Relaxed structures from a DFT study of the reaction O-H* + SiMe3(NEt2) → O-SiMe2(NEt2)* + CH4 (first ligand exchange) on α-cristobalite SiO2(101) with 4.9 single silanols per nm²

They can include metastable forms and reference structures, such as a clean host or a free molecule. Learned potentials proposed many of the starting structures, and made any amorphous part.

A slab (C6H31NO64Si33), relaxed in r2SCAN+rVV10 with the first 40 atoms held:
135
Lattice="12.8567 0 0 -2.0524 12.6918 0 0 0 27.5" pbc="T T F"
H 7.08 2.814 6
H 3.353 5.987 6
H -0.375 9.16 6
H 8.755 12.333 6
H 1.73 0.184 6.474
H 10.859 3.357 6.474
H 7.132 6.53 6.474
H 3.405 9.703 6.474
O 5.86 1.102 7.332
O 2.133 4.275 7.332
O 11.262 7.448 7.332
O 7.535 10.621 7.332
Si 6.589 2.542 7.355
Si 2.862 5.715 7.355
Si -0.866 8.888 7.355
Si 8.264 12.061 7.355
Si 2.254 0.295 7.843
O 9.267 0.518 7.773
Si 11.383 3.467 7.843
O 5.539 3.691 7.773
Si 7.656 6.64 7.843
O 1.812 6.864 7.773
Si 3.929 9.813 7.843
O 10.941 10.037 7.773
O 0 2.816 7.898
O 9.129 5.989 7.898
O 5.402 9.162 7.898
O 1.675 12.335 7.898
Si 5.232 0.017 8.345
O 2.383 1.84 8.29
Si 1.505 3.19 8.345
O 11.512 5.013 8.29
Si 10.634 6.363 8.345
O 7.785 8.186 8.29
Si 6.907 9.536 8.345
O 4.058 11.358 8.29
O 7.806 2.577 8.414
O 4.078 5.75 8.414
O 0.351 8.923 8.414
O 9.481 12.096 8.414
Si 9.107 1.722 8.847
O 10.409 2.677 8.862
Si 5.377 4.89 8.852
O 6.678 5.848 8.864
Si 1.648 8.064 8.852
O 2.953 9.017 8.865
Si 10.78 11.238 8.854
O -0.774 12.193 8.864
O 5.263 0.643 9.831
O 1.536 3.832 9.823
O 10.666 7.016 9.818
O 6.894 10.163 9.836
O 8.931 1.151 10.345
O 5.188 4.294 10.342
O 1.425 7.487 10.343
O 10.589 10.672 10.356
O 0.099 2.152 11.232
O 9.174 5.365 11.198
O 1.764 11.659 11.245
Si 4.599 0.387 11.275
Si 0.872 3.576 11.263
Si 9.984 6.767 11.252
O 5.462 8.528 11.313
Si 6.252 9.942 11.301
O 3.57 1.591 11.602
O -0.16 4.769 11.602
O 8.98 7.98 11.595
O 5.261 11.163 11.668
Si 9.409 1.395 11.871
Si 5.665 4.509 11.875
Si 1.92 7.667 11.875
Si 11.07 10.871 11.891
O 10.873 0.77 12.135
O 7.143 3.907 12.122
O 3.385 7.029 12.062
O -0.315 10.256 12.126
O 9.547 2.966 12.224
O 5.778 6.077 12.231
Si 8.682 4.323 12.344
O 2.052 9.228 12.27
O -1.668 12.433 12.282
O 5.74 0.409 12.42
Si 12.423 1.127 12.374
O 2.031 3.591 12.392
O 11.139 6.756 12.384
Si 4.913 7.434 12.382
O 7.44 9.957 12.4
Si 1.235 10.614 12.372
Si 3.35 2.721 12.743
Si -0.399 5.893 12.746
O 8.343 0.652 12.821
O 4.624 3.714 12.828
O 0.871 6.888 12.833
Si 8.755 9.088 12.756
O 10.024 10.09 12.846
Si 5.052 12.306 12.803
O -0.214 1.822 13.838
O 8.903 5.033 13.797
O 1.454 11.294 13.843
O 5 8.014 13.889
H 0.69 1.784 14.178
O 3.005 2.001 14.165
H 9.796 4.958 14.162
O -0.754 5.167 14.161
H 5.869 8.223 14.247
O 8.441 8.366 14.178
H 2.342 11.194 14.205
H 3.366 1.118 14.307
H -0.399 4.283 14.304
H 8.709 7.445 14.278
O 4.853 11.647 14.251
H 7.681 11.219 14.657
H 10.566 0.052 14.761
H 10.046 2.201 15.003
H 8.296 2.438 15.096
C 8.013 11.982 15.369
C 9.206 2.33 15.69
H 9.856 10.942 15.793
Si 5.335 11.756 15.849
H 6.368 9.526 16.021
N 6.831 12.559 16.009
H 4.609 9.392 16.121
H 9.365 3.26 16.241
H 5.936 1.018 16.333
C 9.009 11.362 16.34
C 5.466 9.995 16.424
H 3.035 12.185 16.597
C 6.045 0.004 16.729
C 9.088 1.155 16.655
H 8.541 10.561 16.915
H 9.398 12.103 17.041
H 9.987 1.106 17.28
H 8.257 1.337 17.341
H 5.55 9.961 17.513
H 6.223 0.079 17.803

A slab (C6H31NO64Si33), relaxed in r2SCAN+rVV10 with the first 40 atoms held:
135
Lattice="12.8567 0 0 -2.0524 12.6918 0 0 0 27.5" pbc="T T F"
H 7.08 2.814 6
H 3.353 5.987 6
H -0.375 9.16 6
H 8.755 12.333 6
H 1.73 0.184 6.474
H 10.859 3.357 6.474
H 7.132 6.53 6.474
H 3.405 9.703 6.474
O 5.86 1.102 7.332
O 2.133 4.275 7.332
O 11.262 7.448 7.332
O 7.535 10.621 7.332
Si 6.589 2.542 7.355
Si 2.862 5.715 7.355
Si -0.866 8.888 7.355
Si 8.264 12.061 7.355
Si 2.254 0.294 7.843
O 9.266 0.518 7.774
Si 11.383 3.467 7.843
O 5.539 3.691 7.774
Si 7.656 6.64 7.843
O 1.812 6.864 7.774
Si 3.929 9.813 7.843
O 10.942 10.037 7.774
O 0 2.816 7.898
O 9.129 5.989 7.898
O 5.402 9.162 7.898
O 1.675 12.335 7.898
Si 5.232 0.017 8.345
O 2.383 1.84 8.29
Si 1.505 3.19 8.345
O 11.512 5.013 8.29
Si 10.634 6.363 8.345
O 7.785 8.186 8.29
Si 6.907 9.536 8.345
O 4.058 11.358 8.29
O 7.806 2.577 8.414
O 4.078 5.75 8.414
O 0.351 8.923 8.414
O 9.48 12.096 8.414
Si 9.106 1.721 8.85
O 10.408 2.677 8.863
Si 5.376 4.888 8.854
O 6.678 5.846 8.865
Si 1.651 8.069 8.861
O 2.957 9.018 8.863
Si 10.776 11.238 8.851
O -0.775 12.19 8.865
O 5.282 0.66 9.817
O 1.531 3.826 9.827
O 10.658 7.004 9.824
O 6.906 10.16 9.833
O 5.182 4.287 10.343
O 10.54 10.673 10.344
O 8.927 1.151 10.35
O 1.465 7.55 10.383
Si 4.588 0.39 11.242
O 0.057 2.17 11.236
O 9.157 5.365 11.225
O 1.764 11.659 11.183
Si 0.861 3.577 11.268
Si 9.971 6.766 11.258
O 5.472 8.53 11.321
Si 6.255 9.948 11.292
O 3.548 1.592 11.537
O -0.141 4.797 11.605
O 8.97 7.986 11.593
O 5.254 11.171 11.618
Si 9.391 1.386 11.883
Si 5.636 4.495 11.884
Si 1.912 7.751 11.932
Si 11.05 10.871 11.867
O -0.332 10.252 12.031
O 7.118 3.912 12.147
O 10.853 0.765 12.16
O 9.519 2.957 12.241
O 5.726 6.063 12.238
O 3.376 7.13 12.19
O -1.683 12.436 12.258
O 5.728 0.43 12.388
Si 12.405 1.127 12.376
O 2.014 3.561 12.405
Si 8.66 4.318 12.364
O 11.122 6.756 12.396
Si 4.936 7.459 12.421
O 2.013 9.303 12.38
O 7.438 9.981 12.395
Si 1.186 10.698 12.366
Si 3.334 2.675 12.723
Si -0.398 5.916 12.748
Si 8.745 9.101 12.748
O 8.319 0.639 12.831
O 4.597 3.683 12.83
O 10.026 10.085 12.845
Si 5.022 12.298 12.758
O 0.849 6.939 12.85
O 1.29 11.537 13.742
O -0.208 1.812 13.84
O 8.89 5.004 13.829
O 5.17 8.036 13.919
H 3.167 0.897 14.046
O 3.036 1.86 14.106
H 0.704 1.773 14.161
H 9.801 4.979 14.152
O -0.733 5.18 14.165
H 6.083 8.219 14.176
O 8.4 8.366 14.161
O 4.826 11.579 14.179
H -0.397 4.284 14.282
H 8.704 7.458 14.271
H 1.927 11.294 14.512
H 0.969 9.147 14.984
H 3.524 9.26 15.128
H 5.354 1.409 15.334
H 7.073 1.502 15.708
H 1.743 7.76 15.742
Si 4.313 11.862 15.714
C 1.549 8.828 15.851
N 2.756 11.045 15.881
C 6.14 0.994 15.968
C 2.875 9.565 15.951
H 3.771 0.002 16.618
H 5.79 10.082 16.565
H 0.796 11.212 16.594
H 0.932 8.962 16.741
H 6.557 11.662 16.679
C 5.612 11.13 16.817
C 1.782 11.624 16.827
H 3.383 9.264 16.877
H 5.907 1.248 17.004
H 5.347 11.183 17.875
C 2.099 11.403 18.3
H 2.154 10.342 18.546
H 3.05 11.863 18.578
H 1.319 11.848 18.921

A slab (C6H31NO64Si33), relaxed in r2SCAN+rVV10 with the first 40 atoms held:
135
Lattice="12.8567 0 0 -2.0524 12.6918 0 0 0 27.5" pbc="T T F"
H 7.08 2.814 6
H 3.353 5.987 6
H -0.375 9.16 6
H 8.755 12.333 6
H 1.73 0.184 6.474
H 10.859 3.357 6.474
H 7.132 6.53 6.474
H 3.405 9.703 6.474
O 5.86 1.102 7.332
O 2.133 4.275 7.332
O 11.262 7.448 7.332
O 7.535 10.621 7.332
Si 6.589 2.542 7.355
Si 2.862 5.715 7.355
Si -0.866 8.888 7.355
Si 8.264 12.061 7.355
Si 2.254 0.294 7.843
O 9.266 0.518 7.774
Si 11.383 3.467 7.843
O 5.539 3.691 7.774
Si 7.656 6.64 7.843
O 1.812 6.864 7.774
Si 3.929 9.813 7.843
O 10.942 10.037 7.774
O 0 2.816 7.898
O 9.129 5.989 7.898
O 5.402 9.162 7.898
O 1.675 12.335 7.898
Si 5.232 0.017 8.345
O 2.383 1.84 8.29
Si 1.505 3.19 8.345
O 11.512 5.013 8.29
Si 10.634 6.363 8.345
O 7.785 8.186 8.29
Si 6.907 9.536 8.345
O 4.058 11.358 8.29
O 7.806 2.577 8.414
O 4.078 5.75 8.414
O 0.351 8.923 8.414
O 9.48 12.096 8.414
Si 9.102 1.72 8.848
Si 5.381 4.895 8.849
O 10.409 2.67 8.865
O 6.681 5.851 8.862
Si 1.651 8.067 8.854
O 2.954 9.02 8.863
Si 10.775 11.238 8.851
O -0.774 12.188 8.867
O 1.54 3.798 9.841
O 10.679 7.008 9.821
O 6.942 10.185 9.819
O 5.246 0.603 9.852
O 8.865 1.156 10.34
O 10.536 10.671 10.345
O 5.211 4.329 10.35
O 1.461 7.504 10.357
O 9.261 5.293 11.205
O 5.473 8.513 11.2
Si 4.617 0.379 11.322
O 0.114 2.108 11.266
Si 0.895 3.527 11.292
Si 10.018 6.723 11.257
Si 6.27 9.923 11.256
O 1.746 11.674 11.352
O 3.639 1.623 11.649
O -0.148 4.717 11.623
O 8.975 7.904 11.602
O 5.259 11.127 11.608
Si 9.395 1.332 11.857
Si 5.706 4.554 11.875
Si 1.939 7.686 11.895
Si 11.04 10.821 11.874
O 10.861 0.673 11.984
O -0.35 10.18 12.029
O 7.175 3.933 12.119
O 3.422 7.089 12.114
O 9.549 2.889 12.267
O 5.824 6.121 12.251
Si 4.964 7.483 12.348
O 2.018 9.236 12.338
O -1.698 12.37 12.331
O 5.784 0.384 12.445
Si 12.381 1.064 12.354
O 2.045 3.552 12.429
Si 8.729 4.276 12.357
O 11.177 6.736 12.387
O 7.43 9.9 12.382
Si 1.161 10.607 12.428
Si -0.367 5.86 12.747
Si 8.738 9.026 12.746
O 8.369 0.57 12.838
Si 3.41 2.758 12.784
O 4.651 3.794 12.827
O 0.912 6.841 12.818
O 10.01 10.022 12.84
Si 5.073 12.229 12.787
O 12.497 1.795 13.806
O 8.957 4.992 13.809
O 5.162 8.196 13.804
O 1.254 11.257 13.889
O 3.199 2.093 14.249
H 9.86 4.948 14.154
O -0.71 5.164 14.181
H 8.665 7.364 14.237
H 6.065 8.201 14.15
O 8.404 8.29 14.161
H 4.82 10.542 14.216
O 4.945 11.498 14.225
H -0.337 4.288 14.335
H -0.032 1.259 14.536
H 3.869 1.456 14.514
H -0.262 8.118 14.628
H -1.267 9.512 14.936
H 2.726 8.152 14.997
H -1.553 11.789 15.028
H 1.572 0.491 15.321
H 1.52 6.942 15.447
C -0.602 8.794 15.423
Si 0.812 11.138 15.492
C -0.737 12.169 15.646
C 2.219 7.68 15.841
H 10.569 7.576 15.971
N 0.528 9.53 15.991
H 3.168 11.48 16.214
H 4.3 0.28 16.294
H 2.97 7.148 16.429
C 11.454 8.003 16.447
C 2.193 11.895 16.476
C 1.515 8.723 16.702
H -1.08 12.208 16.682
H -0.827 7.176 16.864
H 2.258 9.399 17.128
H 11.125 8.646 17.266
H 2.035 11.768 17.549
H 1.035 8.229 17.555
